Relaxed point defects in MgCdZn2Se4 (I-42m)

Each is one defect in a periodic cell, named by the atoms that it adds and removes. Nearby atoms may have rearranged, and its site needn't be the most stable one. Unless it was free, the lattice is the bulk crystal's, which may come from another functional.

One interstitial S atom (Cd8Mg8SSe32Zn16), relaxed in r2SCAN+rVV10 with the lattice free:
65
Lattice="-11.6009 0.0558 -0.0154 0.0562 -11.6067 0.0138 -11.529 -11.5649 11.8842" pbc="T T T"
Mg -0.005 -5.749 0.006
S -2.18 -12.259 1.159
Se -12.252 -2.232 1.201
Se -7.171 -12.974 1.595
Se -10.204 -10.182 1.599
Se -4.468 -10.022 1.596
Se -7.216 -7.188 1.553
Se -12.992 -7.143 1.579
Se -10.052 -4.435 1.606
Se -4.367 -4.344 1.611
Zn -11.577 -8.638 2.946
Zn -5.75 -14.449 2.968
Zn -8.661 -11.556 2.952
Zn -5.843 -8.59 2.992
Zn -8.608 -5.822 2.999
Zn -2.862 -5.781 2.963
Zn -3.039 -11.388 3.098
Zn -11.301 -14.671 3.272
Se -7.264 -10.071 4.348
Se -10.086 -7.251 4.346
Se -4.301 -7.236 4.348
Se -7.252 -4.278 4.348
Se -4.273 -13.056 4.377
Se -10.001 -13.014 4.445
Se -13.044 -10.03 4.373
Se -13.074 -4.306 4.426
Cd -5.77 -11.551 5.941
Mg -8.663 -8.65 5.938
Mg -14.496 -8.614 5.918
Cd -11.492 -17.394 5.993
Cd -5.725 -17.371 5.965
Mg -8.6 -14.486 5.976
Mg -14.441 -14.415 5.952
Cd -11.567 -11.529 5.972
Se -13.012 -18.858 7.526
Se -18.806 -18.795 7.545
Se -15.854 -15.836 7.531
Se -18.829 -12.983 7.513
Se -13.035 -13.019 7.549
Se -15.895 -10.016 7.523
Se -10.063 -10.044 7.532
Se -10.023 -15.884 7.559
Zn -17.322 -20.21 8.923
Zn -11.498 -20.225 8.899
Zn -14.434 -17.365 8.855
Zn -20.212 -17.312 8.93
Zn -17.372 -14.419 8.865
Zn -11.519 -14.439 8.9
Zn -14.457 -11.497 8.884
Zn -8.638 -11.542 8.882
Se -12.947 -15.976 10.202
Se -15.989 -12.916 10.203
Se -10.111 -12.929 10.239
Se -12.96 -10.082 10.228
Se -10.111 -18.762 10.314
Se -15.903 -18.73 10.287
Se -18.743 -15.884 10.295
Se -18.78 -10.093 10.28
Cd -14.577 -14.539 11.701
Cd -20.271 -14.374 11.848
Mg -17.288 -23.115 11.884
Cd -20.266 -20.253 11.872
Cd -14.401 -20.242 11.858
Mg -17.322 -17.313 11.879
Mg -11.625 -11.569 11.855
